Relaxed structures: amorphous As19Te62.4S18.6

A learned potential made each cell by melting and quenching, and set its density. DFT then relaxed only the atoms.

A cell of the glass (As16S15Te51), relaxed in r2SCAN-D3:
82
Lattice="13.8397 0 0 0 13.8397 0 0 0 13.8397" pbc="T T T"
S 13.244 9.943 0.358
Te 7.251 3.244 0.479
Te 11.319 11.581 0.468
S 1.689 0.426 0.679
Te 8.778 13.443 0.754
Te 0.028 4.353 1.085
Te 5.281 1.309 1.295
Te 4.396 11.484 1.32
As 10.215 1.719 1.427
Te 2.954 3.206 1.494
Te 3.57 8.818 1.507
S 8.223 9.608 1.483
Te 4.328 5.519 1.929
Te 12.231 0.178 2.22
As 7.454 7.696 2.427
As 2.718 13.278 2.448
S 9.279 6.363 2.464
As 9.953 10.598 2.622
S 11.552 9.019 3.03
S 9.218 2.31 3.416
Te 0.839 11.748 3.411
Te 0.631 7.272 3.756
Te 13.744 2 3.941
As 10.372 7.44 4.148
Te 12.348 5.634 4.212
Te 5.291 11.876 4.466
Te 5.875 1.795 4.636
Te 4.12 5.568 4.725
As 10.416 1.053 4.827
Te 4.803 9.15 4.935
Te 7.387 8.206 5.037
S 8.818 13.253 5.152
S 3.579 1.634 5.263
Te 6.553 4.487 5.3
Te 0.114 13.525 5.494
Te 10.444 11.59 5.847
Te 1.455 8.254 6.253
S 10.017 2.662 6.442
As 3.117 13.772 6.802
As 13.044 3.667 6.878
S 1.452 4.159 6.87
Te 13.655 10.422 6.869
Te 5.457 12.729 7.275
Te 9.381 5.755 7.477
Te 11.015 8.11 7.656
Te 9.283 10.206 7.993
As 10.406 1.279 8.176
As 1.103 5.884 8.26
S 12.758 5.457 8.391
Te 6.849 6.501 8.393
Te 6.989 1.214 8.451
Te 4.869 3.008 8.537
Te 13.061 1.572 8.551
Te 2.908 1.181 9.14
Te 3.659 8.245 9.091
Te 1.436 11.365 9.225
Te 5.854 9.828 9.461
Te 9.114 2.855 9.851
Te 12.602 11.898 9.857
As 7.79 8.127 10.244
S 0.018 7.988 10.519
Te 9.329 12.576 10.468
Te 1.892 4.78 10.948
Te 10.318 6.206 10.913
As 11.733 8.422 11.26
As 11.557 3.196 11.489
S 5.851 13.166 11.473
S 1.982 11.983 11.734
Te 6.192 3.323 11.793
As 5.798 11.049 11.996
As 8.937 0.807 12.08
Te 4.857 5.824 12.191
Te 13.762 13.171 12.153
As 0.934 6.939 12.293
Te 8.424 10.683 12.276
S 11.203 1.145 12.412
Te 3.103 8.473 12.451
Te 0.399 2.986 12.629
Te 7.024 7.44 12.725
Te 3.754 0.195 12.898
Te 10.36 4.707 13.273
Te 11.884 7.993 13.828

A cell of the glass (As14S15Te49), relaxed in r2SCAN-D3:
78
Lattice="13.6229 0 0 0 13.6229 0 0 0 13.6229" pbc="T T T"
Te 5.962 0.507 0.069
Te 3.746 2.148 0.191
As 10.442 5.842 0.15
S 10.556 8.137 0.159
Te 9.773 2.173 0.425
Te 1.729 0.295 0.576
As 8.877 12.484 0.672
S 1.624 4.363 0.867
Te 2.74 10.455 0.889
S 7.582 10.574 0.9
Te 2.87 7.756 1.2
Te 0.035 10.963 1.49
Te 11.478 1.252 2.334
S 10.805 5.548 2.333
S 4.949 5.162 2.679
Te 10.645 12.162 2.667
Te 6.18 13.525 2.753
Te 8.806 4.135 3.03
Te 1.037 3.466 3.063
As 6.955 6.143 3.153
S 5.729 9.146 3.157
As 7.628 10.435 3.161
Te 9.634 8.723 3.409
As 4.093 3.151 3.618
Te 13.378 9.319 3.705
Te 2.861 0.059 3.904
Te 6.655 2.218 4.154
Te 0.065 5.671 4.537
Te 3.15 7.489 4.797
Te 0.418 13.139 5.104
As 5.54 8.479 5.303
Te 1.898 10.005 5.291
S 6.767 6.512 5.379
Te 8.882 13.348 5.693
S 10.14 5.52 5.995
Te 9.146 9.158 6.084
S 11.723 2.394 6.17
Te 3.671 3.872 6.155
Te 0.77 3.607 6.289
As 9.667 3.384 6.459
Te 3.982 0.731 6.642
Te 10.542 11.464 6.782
Te 12.944 7.744 7.076
Te 4.469 11.538 7.289
Te 1.008 0.579 7.702
Te 7.277 0.655 7.901
As 10.62 6.675 7.921
Te 11.792 0.766 8.079
Te 1.378 6.383 8.331
S 9.54 3.523 8.723
Te 2.981 8.648 8.75
Te 6.205 4.578 9.073
Te 7.227 7.43 9.203
Te 11.536 4.71 9.4
Te 4.415 1.217 9.571
Te 7.409 10.585 9.639
As 3.624 12.282 9.623
Te 0.434 10.85 9.83
S 11.985 12.151 10.111
Te 8.545 13.19 10.056
S 4.139 5.219 10.197
S 10.749 8.788 10.248
As 4.291 7.49 10.78
Te 1.154 3.285 11.114
Te 12.989 8.619 11.148
Te 5.201 10.831 11.241
Te 7.592 3.415 11.267
Te 1.085 0.548 11.369
Te 11.01 1.753 11.539
As 8.359 6.678 11.452
As 9.301 8.913 12.044
Te 2.119 6.997 12.217
As 12.039 13.059 12.209
S 10.009 11.782 12.495
S 12.606 5.775 12.985
Te 6.558 7.006 13.295
As 13.387 3.68 13.356
Te 6.223 4.191 13.467

A cell of the glass (As16S15Te51), relaxed in r2SCAN-D3:
82
Lattice="13.8397 0 0 0 13.8397 0 0 0 13.8397" pbc="T T T"
As 6.685 6.126 0.011
Te 12.198 7.952 0.114
S 4.005 8.078 0.281
As 3.06 12.224 0.281
Te 9.155 5.378 0.454
S 10.83 9.793 1.049
As 5.434 4.209 1.053
As 1.027 1.069 1.178
As 2.877 6.258 1.179
Te 5.969 12.627 1.729
Te 7.244 1.213 1.816
Te 12.581 4.31 1.967
Te 4.431 9.15 2.42
S 1.916 2.621 2.656
S 4.53 5.552 2.668
Te 0.42 8.353 2.728
Te 7.082 8.139 3.012
As 3.991 2.037 3.22
As 10.983 9.497 3.291
Te 10.226 6.919 3.449
Te 3.781 13.185 3.462
Te 9.206 0.178 3.679
Te 0.443 5.691 3.67
Te 8.542 10.508 3.705
Te 9.881 2.932 3.903
Te 7.47 4.244 3.975
Te 0.597 0.415 4.925
As 1.654 9.405 4.855
S 5.327 10.499 5.246
S 13.773 10.802 5.323
S 3.686 2.712 5.357
Te 10.827 12.575 5.767
Te 11.298 6.444 5.99
Te 4.136 6.772 6.097
As 3.654 11.793 6.127
As 5.575 1.797 6.214
Te 13.521 2.709 6.157
Te 7.215 5.459 6.434
Te 1.408 7.349 6.457
Te 11.117 9.11 6.624
As 0.741 12.368 6.775
Te 8.356 9.288 6.87
As 5.144 9.062 7.04
As 8.504 12.904 7.017
S 8.481 1.32 7.155
Te 4.758 13.602 7.753
S 3.381 10.197 7.869
As 1.386 2.437 8.15
Te 5.748 3.571 8.164
As 10.445 1.708 8.267
Te 12.461 12.725 8.307
S 1.88 4.639 8.504
Te 13.468 8.78 9.005
Te 9.799 4.098 9.122
Te 12.469 4.861 9.061
Te 8.236 7.576 9.104
S 9.137 12.372 9.146
Te 13.394 2.276 10.023
As 9.215 0.593 10.11
Te 4.169 1.819 10.234
Te 0.752 13.11 10.399
Te 6.4 9.193 10.498
Te 11.441 9.904 10.52
Te 4.331 6.891 10.612
Te 2.539 4.516 10.881
Te 1.629 8.672 10.941
Te 6.607 5.258 11.344
S 10.959 0.343 11.522
Te 6.265 13.14 11.629
Te 3.964 11.642 11.676
Te 10.517 7.663 11.775
Te 6.144 2.396 12.057
Te 0.772 6.431 12.333
Te 9.619 3.415 12.455
Te 13.306 12.658 12.802
Te 8.414 11.731 13.004
Te 7.112 9.292 13.18
S 2.729 0.59 13.618
Te 9.625 0.775 13.618
Te 13.711 3.024 13.618
S 3.529 4.485 13.693
S 1.027 11.169 13.83

A cell of the glass (As16S15Te51), relaxed in r2SCAN-D3:
82
Lattice="13.8397 0 0 0 13.8397 0 0 0 13.8397" pbc="T T T"
As 1.173 10.623 0.33
Te 6.77 9.32 0.403
Te 13.023 3.464 0.502
Te 10.837 13.457 0.576
Te 5.963 5.031 0.703
Te 11.476 10.795 0.71
S 13.008 7.632 1.065
Te 2.176 0.027 1.179
Te 3.162 6.629 1.318
Te 6.106 13.644 1.32
Te 3.071 2.599 1.841
Te 9.958 3.271 2.056
Te 0.747 8.827 2.426
S 13.698 4.628 2.477
Te 10.202 5.991 2.534
As 8.01 12.27 2.569
Te 6.747 7.693 2.718
As 4.295 8.598 2.725
Te 3.976 12.567 2.797
Te 10.279 9.723 2.958
Te 1.171 3.133 3.849
Te 12.467 13.642 3.864
S 8.822 0.013 4.024
S 6.561 11.147 3.973
Te 12.882 9.942 4.437
S 8.702 5.88 4.516
Te 6.308 2.542 4.777
Te 4.77 5.035 4.974
Te 3.547 7.854 5.083
Te 12.608 6.839 5.159
Te 1.809 10.665 5.153
As 10.389 12.695 5.251
Te 8.83 3.725 5.536
Te 12.324 3.966 5.693
Te 0.657 13.219 5.659
As 7.054 11.876 6.056
Te 9.792 8.545 6.451
S 10.781 0.536 6.724
Te 3.812 0.449 6.87
As 1.566 5.018 7.114
Te 6.634 5.552 7.148
Te 4.667 11.66 7.13
Te 7.329 9.549 7.31
Te 0.36 7.317 7.441
Te 6.155 1.63 7.589
S 12.912 10.327 7.805
S 13.548 1.861 8.109
As 13.293 4.129 8.158
As 10.763 10.07 8.418
S 9.17 2.354 8.547
Te 4.757 7.265 8.495
Te 9.29 5.654 8.794
As 13.487 12.3 8.839
S 8.566 12.701 8.921
As 10.251 0.375 8.963
Te 3.177 5.09 9.225
Te 2.099 11.691 9.687
Te 1.079 1.298 10.03
Te 1.747 9.014 10.039
S 11.135 8.526 10.089
As 8.97 7.873 10.161
Te 6.16 0.454 10.52
As 9.068 3.502 10.51
As 8.804 11.64 10.948
Te 0.428 5.625 11.041
As 11.635 5.557 10.956
S 11.234 3.332 11.143
Te 6.071 11.02 11.088
Te 12.291 11.779 11.162
Te 5.719 8.183 11.479
Te 4.318 1.879 11.936
Te 5.409 4.458 11.869
Te 13.2 0.433 12.085
As 8.794 6.776 12.406
Te 8.623 13.82 12.463
Te 0.111 8.586 12.634
As 2.76 7.891 12.724
S 10.958 6.374 12.96
Te 1.654 4.007 13.146
S 8.968 8.794 13.462
S 3.224 9.99 13.502
Te 8.17 3.318 13.813

A cell of the glass (As14S15Te49), relaxed in r2SCAN-D3:
78
Lattice="13.6229 0 0 0 13.6229 0 0 0 13.6229" pbc="T T T"
Te 10.091 10.476 0.115
Te 3.831 0.72 0.21
As 6.076 8.869 0.39
Te 3.398 8.38 0.517
Te 13.1 13.082 0.677
Te 0.692 5.368 1.15
S 5.871 10.872 1.416
Te 2.39 12.352 1.544
Te 3.525 5.067 1.646
Te 7.741 0.218 1.664
Te 7.195 5.259 1.913
Te 10.008 5.944 2.403
S 11.207 1.875 2.783
Te 2.801 2.52 2.964
Te 9.123 9.711 2.955
S 5.665 0.139 3.128
As 13.115 0.66 3.062
Te 13.494 9.307 3.067
As 4.64 10.166 3.244
As 5.463 2.309 3.429
Te 13.393 6.553 3.421
S 5.476 8.099 3.448
Te 9.213 12.403 3.461
S 12.433 12.457 4.272
As 11.603 3.433 4.412
Te 2.301 13.6 4.425
Te 3.501 6.18 5.065
Te 7.236 8.964 5.142
Te 1.695 9.728 5.134
S 5.932 10.967 5.055
Te 9.119 3.125 5.255
Te 6.184 5.283 5.398
Te 2.089 3.945 5.753
S 9.721 6.738 5.876
Te 13.087 2.028 6.114
Te 5.528 2.586 6.065
As 12.062 13.241 6.377
Te 9.59 10.458 6.493
Te 4.021 13.578 6.557
Te 0.319 8.359 7.053
As 9.247 4.927 7.202
S 0.426 12.547 7.326
S 8.741 0.069 7.49
As 10.28 8.134 7.634
S 11.463 4.927 7.796
Te 4.005 7.344 8.018
Te 3.269 11.16 8.477
S 6.728 11.166 8.632
Te 2.467 3.734 8.672
As 8.902 11.806 8.76
Te 8.027 7.521 8.909
Te 12.836 10.459 8.938
S 5.439 0.852 9.028
As 7.717 1.392 9.03
As 0.3 0.393 9.09
As 0.71 5.625 9.209
As 11.851 3.258 9.313
Te 5.537 5.713 9.633
As 5.896 12.568 10.22
Te 3.391 8.938 10.343
Te 2.474 13.116 10.396
Te 11.756 8.329 10.458
Te 11.983 12.989 10.486
Te 9.631 3.442 10.746
S 13.075 4.522 10.776
S 7.937 13.592 10.806
Te 8.675 8.971 11.279
Te 1.703 6.839 11.369
Te 3.632 4.345 11.513
Te 6.198 3.036 11.995
S 6.437 9.844 11.996
Te 1.795 1.953 12.471
Te 2.605 10.661 12.673
Te 7.095 5.534 12.804
Te 10.89 2.871 13.098
Te 12.347 9.114 13.141
Te 10.329 13.438 13.489
Te 11.12 5.736 13.588

A cell of the glass (As16S15Te51), relaxed in r2SCAN-D3:
82
Lattice="13.8397 0 0 0 13.8397 0 0 0 13.8397" pbc="T T T"
Te 3.976 0.886 0.025
Te 6.586 8.156 0.044
Te 10.608 6.652 0.22
Te 13.372 10.652 0.417
Te 12.666 13.355 0.521
S 10.147 3.105 0.556
S 2.987 10.655 0.706
Te 9.757 9.181 0.925
S 9.261 0.099 1.025
Te 0.114 7.284 1.106
Te 6.612 5.72 1.45
Te 0.998 0.752 1.685
As 4.591 10.19 2.247
As 5.126 0.591 2.441
As 9.627 1.886 2.41
As 1.628 11.303 2.444
Te 6.951 2.573 2.538
Te 13.585 4.04 2.713
Te 11.736 9.934 2.726
Te 9.663 5.644 2.792
S 3.607 8.156 2.863
As 1.501 8.782 3.064
Te 3.531 2.511 3.31
Te 8.084 11.802 3.336
S 3.639 11.525 3.764
Te 12.942 1.6 3.873
Te 5.967 6.331 4.086
Te 12.061 5.748 4.267
S 9.9 12.935 4.332
As 8.334 9.258 4.432
Te 1.85 5.264 4.996
S 10.395 9.333 5.092
As 7.111 2.519 5.316
Te 13.745 11.363 5.347
Te 8.081 5.154 5.442
As 4.765 3.493 5.471
Te 6.308 13.28 5.574
Te 1.046 8.872 5.681
Te 11.319 2.793 5.94
As 5.17 9.271 6.046
Te 1.858 13.224 6.106
S 7.359 9.625 6.491
Te 9.115 13.531 6.681
S 11.497 0.542 6.851
Te 1.049 3.366 6.863
S 5.269 7.302 7.205
Te 3.585 2.043 7.314
Te 3.125 6.184 7.473
Te 4.255 11.037 7.885
Te 6.142 0.072 8.323
Te 7.76 2.353 8.31
S 10.407 8.278 8.282
As 12.518 9.078 8.295
Te 10.784 4.948 8.405
Te 0.754 0.429 8.531
Te 11.818 11.672 8.657
Te 2.141 8.85 9.122
As 9.201 11.055 9.234
Te 5.942 4.316 9.306
Te 6.09 10.02 9.738
As 10.409 6.929 10.089
S 8.182 7.219 10.178
Te 2.744 13.183 10.251
Te 10.721 3.027 10.371
Te 13.598 7.894 10.374
S 8.852 13.016 10.359
Te 1.391 10.898 10.936
Te 2.995 3.302 11.048
As 7.407 5.377 11.21
S 9.727 10.046 11.231
Te 12.336 12.911 11.254
Te 0.662 1.851 11.527
Te 5.304 6.827 11.845
Te 12.747 3.939 11.972
Te 4.844 11.014 12.021
As 9.958 12.099 12.129
As 6.061 0.474 12.25
S 7.291 2.236 12.936
As 9.44 1.444 13.026
Te 2.224 6.756 13.316
Te 6.843 12.158 13.588
Te 3.136 4.058 13.735
